Relaxed structures: R-3m NaErS2(10-14) on I-42d CuGaS2(110)

4 cells of NaErS2(10-14) on 3 of CuGaS2(110), with [1-210] along [1-10]; the film is strained by −1.4% and −4.2% in the plane and +1.6% along its normal. The learned potential PET-MAD placed the film on the substrate, for up to three pairs of terminations. DFT then relaxed up to 6 Å on each side of the interface, with the rest of the substrate held and the rest of the film rigid, and the same atoms of each slab alone.

The interface (36 Cu, 28 Er, 36 Ga, 28 Na and 128 S atoms), relaxed in r2SCAN+rVV10:
256
Lattice="4.3727 6.0972 0 -14.9392 6.0972 0 0 0 53.76" pbc="T T F"
S -3.189 2.336 6.501
S -11.691 8.434 6.501
S -5.254 8.434 6.501
S -7.486 5.406 6.825
S -1.048 5.406 6.825
S -9.55 11.504 6.825
Ga -12.011 6.47 7.346
Ga -5.573 6.471 7.346
Ga 0.864 6.471 7.346
Cu -7.807 3.237 7.354
Cu -1.369 3.237 7.354
Cu -9.871 9.334 7.354
Cu -4.084 2.87 8.523
Cu -12.586 8.968 8.523
Cu -6.149 8.968 8.523
S 0.088 2.283 8.733
S -10.68 5.25 8.7
S -4.242 5.25 8.7
S 2.195 5.25 8.7
Ga -8.563 6.092 8.698
Ga -2.126 6.092 8.698
Ga 4.312 6.092 8.698
S -8.414 8.38 8.733
S -1.976 8.38 8.733
S -3.174 2.287 10.567
Ga -7.451 3.061 10.577
Ga -1.013 3.061 10.577
S -7.455 5.346 10.584
S -1.018 5.346 10.584
Cu -11.732 6.092 10.562
Cu -5.294 6.093 10.562
Cu 1.143 6.093 10.562
S -11.676 8.384 10.567
S -5.239 8.384 10.567
Ga -9.515 9.158 10.577
S -9.52 11.443 10.584
Cu 0 0 12.453
S 0.029 2.285 12.455
Ga -4.251 3.049 12.453
Ga 2.186 3.049 12.453
S -10.657 5.336 12.451
S -4.219 5.337 12.451
S 2.218 5.337 12.451
Cu -8.502 6.097 12.453
Cu -2.065 6.097 12.453
S -8.472 8.382 12.455
S -2.035 8.382 12.455
Ga -6.316 9.146 12.453
S -3.187 2.288 14.331
Cu -7.47 3.049 14.329
Cu -1.032 3.049 14.329
S -7.44 5.334 14.327
S -1.003 5.334 14.327
Ga -11.721 6.097 14.329
Ga -5.283 6.097 14.329
Ga 1.154 6.097 14.329
S -11.689 8.385 14.331
S -5.252 8.385 14.331
Cu -9.534 9.146 14.329
S -9.505 11.431 14.327
Ga 0 0 16.205
S 0.031 2.288 16.203
Cu -4.251 3.049 16.205
Cu 2.186 3.049 16.205
S -10.659 5.334 16.206
S -4.221 5.334 16.206
S 2.216 5.334 16.206
Ga -8.502 6.097 16.205
Ga -2.065 6.097 16.205
S -8.47 8.385 16.203
S -2.033 8.385 16.203
Cu -6.316 9.146 16.205
S -3.189 2.285 18.079
Ga -7.47 3.049 18.08
Ga -1.032 3.049 18.08
S -7.438 5.337 18.082
S -1.001 5.337 18.082
Cu -11.721 6.097 18.08
Cu -5.283 6.097 18.08
Cu 1.154 6.097 18.08
S -11.691 8.382 18.079
S -5.254 8.382 18.079
Ga -9.534 9.146 18.08
S -9.503 11.434 18.082
Cu 0 0 19.956
S 0.029 2.285 19.958
Ga -4.251 3.049 19.956
Ga 2.186 3.049 19.956
S -10.657 5.336 19.954
S -4.219 5.337 19.954
S 2.218 5.337 19.954
Cu -8.502 6.097 19.956
Cu -2.065 6.097 19.956
S -8.472 8.382 19.958
S -2.035 8.382 19.958
Ga -6.316 9.146 19.956
S -3.187 2.288 21.834
Cu -7.47 3.049 21.832
Cu -1.032 3.049 21.832
S -7.44 5.334 21.83
S -1.003 5.334 21.83
Ga -11.721 6.097 21.832
Ga -5.283 6.097 21.832
Ga 1.154 6.097 21.832
S -11.689 8.385 21.834
S -5.252 8.385 21.834
Cu -9.534 9.146 21.832
S -9.505 11.431 21.83
S -4.204 5.313 23.644
S -2.007 8.383 23.622
S 0.094 2.258 23.662
Cu -4.27 3.062 23.659
S 2.278 5.265 23.651
Ga -8.509 6.093 23.74
Ga -2.089 6.125 23.67
Cu -6.367 9.183 23.686
S -10.702 5.376 23.761
S -8.527 8.407 23.769
Ga -10.515 12.158 23.788
Cu -12.666 9.066 23.861
Cu 1.047 6.17 25.266
Ga -1.134 3.132 25.357
S -5.151 8.3 25.422
S -3.225 2.308 25.51
S -7.337 5.28 25.539
S -1.046 5.381 25.539
Cu -5.207 6.04 25.541
Ga -3.029 9.105 25.515
Cu -11.755 6.09 25.722
Ga -9.54 9.145 25.718
S -9.561 11.454 25.826
S -11.725 8.394 25.888
S -0.162 2.426 27.277
Ga -4.293 3.226 27.335
S 1.9 5.598 27.264
S -1.935 8.308 27.332
Ga -6.082 9.086 27.303
S -10.444 5.227 27.409
S -4.163 5.396 27.403
S -8.216 8.198 27.36
Ga 1.887 3.402 27.492
Cu -0.351 0.179 27.598
Cu -8.218 5.854 27.588
Cu -2.006 6.025 27.594
S -5.12 8.292 29.311
S -7.23 5.197 29.629
S -3.654 2.626 29.74
Er 1.229 6.075 29.813
Er -0.99 3.026 29.853
S 1.686 3.405 29.89
S -1.452 5.684 29.91
S -0.561 0.436 30.046
Er -9.817 4.791 29.955
Na -4.463 5.533 30.002
Na -12.852 6.848 30.039
Er -7.666 7.766 29.998
Na -2.31 8.564 29.964
Na -10.626 10.013 30.142
S -10.244 7.374 30.226
S -8.024 10.364 30.247
S -1.124 3.124 32.583
S 1.071 6.178 32.594
S -9.669 4.635 32.699
Na -6.967 5.006 32.719
Er -1.535 5.738 32.69
S -7.473 7.684 32.702
Na -0.544 0.406 32.846
Er -3.73 2.683 32.774
S -1.996 8.376 32.845
Er -7.927 10.321 32.845
Na 1.645 3.453 32.852
S -4.184 5.319 32.852
Er -10.124 7.269 32.851
Na -4.778 8.063 32.899
S -12.756 6.858 32.972
S -10.573 9.901 32.982
S -3.726 2.666 35.519
S -1.539 5.715 35.519
S -10.102 7.239 35.519
S -7.916 10.288 35.519
Na -0.997 3.046 35.634
Na -9.559 4.57 35.634
Er -4.184 5.33 35.634
Na 1.19 6.095 35.634
Er -12.746 6.855 35.634
Na -7.373 7.619 35.634
Er -1.997 8.379 35.634
Er -10.56 9.903 35.634
S -0.454 0.378 35.75
S 1.733 3.426 35.75
S -6.83 4.951 35.75
S -4.644 7.999 35.75
S -4.176 5.298 38.352
S -12.739 6.822 38.352
S -1.99 8.346 38.352
S -10.553 9.871 38.352
Er -0.444 0.34 38.467
Na -3.634 2.629 38.467
Er 1.742 3.389 38.467
Er -6.821 4.913 38.467
Na -1.447 5.678 38.467
Na -10.01 7.202 38.467
Er -4.634 7.962 38.467
Na -7.824 10.25 38.467
S -0.904 3.009 38.583
S -9.467 4.533 38.583
S 1.282 6.058 38.583
S -7.281 7.582 38.583
S -0.437 0.308 41.184
S 1.749 3.356 41.184
S -6.813 4.881 41.184
S -4.627 7.929 41.184
Er -0.895 2.972 41.299
Er -9.458 4.496 41.299
Na -4.084 5.26 41.299
Er 1.291 6.021 41.299
Na -12.647 6.785 41.299
Er -7.271 7.545 41.299
Na -1.898 8.309 41.299
Na -10.461 9.833 41.299
S -3.541 2.592 41.416
S -1.355 5.641 41.416
S -9.918 7.165 41.416
S -7.731 10.214 41.416
S -0.893 2.982 44.06
S -9.456 4.506 44.06
S 1.293 6.03 44.06
S -7.27 7.555 44.06
Na -0.37 0.296 44.189
Er -3.529 2.563 44.183
Na 1.816 3.345 44.189
Na -6.747 4.869 44.189
S -4.014 5.219 44.208
Er -1.343 5.612 44.183
S -12.577 6.744 44.208
Er -9.906 7.136 44.183
Na -4.56 7.918 44.189
S -1.827 8.268 44.208
S -10.39 9.792 44.208
Er -7.719 10.184 44.183
S -3.61 2.623 46.933
Er -4.103 5.283 46.866
S -1.424 5.672 46.933
Er -12.666 6.807 46.866
S -9.986 7.196 46.933
Er -1.917 8.331 46.866
Er -10.479 9.855 46.866
S -7.8 10.245 46.933
Na -0.817 2.929 47.032
Na -9.38 4.453 47.032
Na 1.369 5.977 47.032
Na -7.193 7.502 47.032
S -0.279 0.234 47.204
S 1.907 3.282 47.204
S -6.656 4.807 47.204
S -4.469 7.855 47.204

The strained slab of R-3m NaErS2(10-14) alone (28 Er, 28 Na and 56 S atoms), relaxed in r2SCAN+rVV10:
112
Lattice="4.3727 6.0972 0 -14.9392 6.0972 0 0 0 30.72" pbc="T T F"
S -0.707 0.52 6.688
S 1.479 3.569 6.688
S -7.084 5.093 6.688
S -4.897 8.142 6.688
Na -4.331 5.427 6.816
Na -12.893 6.951 6.816
Na -2.144 8.476 6.816
Na -10.707 10 6.816
S -3.707 2.671 6.954
Er -1.053 3.076 7.034
Er -9.615 4.601 7.034
S -1.521 5.72 6.954
Er 1.134 6.125 7.034
S -10.083 7.244 6.954
Er -7.429 7.649 7.034
S -7.897 10.293 6.954
S -1.137 3.136 9.648
S -9.7 4.661 9.648
S 1.05 6.185 9.648
S -7.513 7.709 9.648
Na -0.568 0.422 9.654
Er -3.788 2.729 9.68
Na 1.618 3.471 9.654
Na -6.945 4.995 9.654
Er -1.602 5.778 9.68
Er -10.165 7.302 9.68
Na -4.758 8.043 9.654
Er -7.978 10.351 9.68
S -4.216 5.345 9.803
S -12.779 6.869 9.803
S -2.03 8.394 9.803
S -10.593 9.918 9.803
S -3.767 2.695 12.412
S -1.58 5.743 12.412
S -10.143 7.268 12.412
S -7.957 10.316 12.412
Na -1.038 3.074 12.527
Na -9.6 4.599 12.527
Er -4.225 5.359 12.527
Na 1.149 6.123 12.527
Er -12.787 6.883 12.527
Na -7.414 7.647 12.527
Er -2.038 8.408 12.527
Er -10.601 9.932 12.527
S -0.495 0.406 12.644
S 1.692 3.455 12.644
S -6.871 4.979 12.644
S -4.685 8.028 12.644
S -4.217 5.326 15.245
S -12.78 6.851 15.245
S -2.031 8.375 15.245
S -10.594 9.899 15.245
Er -0.485 0.369 15.36
Na -3.675 2.657 15.36
Er 1.701 3.418 15.36
Er -6.862 4.942 15.36
Na -1.488 5.706 15.36
Na -10.051 7.23 15.36
Er -4.675 7.99 15.36
Na -7.865 10.279 15.36
S -0.945 3.038 15.476
S -9.508 4.562 15.476
S 1.241 6.086 15.476
S -7.322 7.611 15.476
S -0.478 0.336 18.078
S 1.708 3.385 18.078
S -6.854 4.909 18.078
S -4.668 7.958 18.078
Er -0.936 3 18.193
Er -9.499 4.525 18.193
Na -4.125 5.289 18.193
Er 1.25 6.049 18.193
Na -12.688 6.813 18.193
Er -7.312 7.573 18.193
Na -1.939 8.338 18.193
Na -10.502 9.862 18.193
S -3.582 2.62 18.309
S -1.396 5.669 18.309
S -9.959 7.194 18.309
S -7.772 10.242 18.309
S -0.935 3.01 20.954
S -9.497 4.534 20.954
S 1.252 6.059 20.954
S -7.311 7.583 20.954
Na -0.411 0.325 21.082
Er -3.57 2.591 21.076
Na 1.775 3.373 21.082
Na -6.788 4.898 21.082
S -4.055 5.248 21.101
Er -1.384 5.64 21.076
S -12.618 6.772 21.101
Er -9.947 7.164 21.076
Na -4.601 7.946 21.082
S -1.869 8.296 21.101
S -10.431 9.821 21.101
Er -7.76 10.213 21.076
S -3.651 2.651 23.826
Er -4.144 5.311 23.759
S -1.465 5.7 23.826
Er -12.707 6.835 23.759
S -10.028 7.224 23.826
Er -1.958 8.36 23.759
Er -10.52 9.884 23.759
S -7.841 10.273 23.826
Na -0.858 2.957 23.925
Na -9.421 4.481 23.925
Na 1.328 6.006 23.925
Na -7.234 7.53 23.925
S -0.321 0.262 24.097
S 1.866 3.311 24.097
S -6.697 4.835 24.097
S -4.511 7.884 24.097
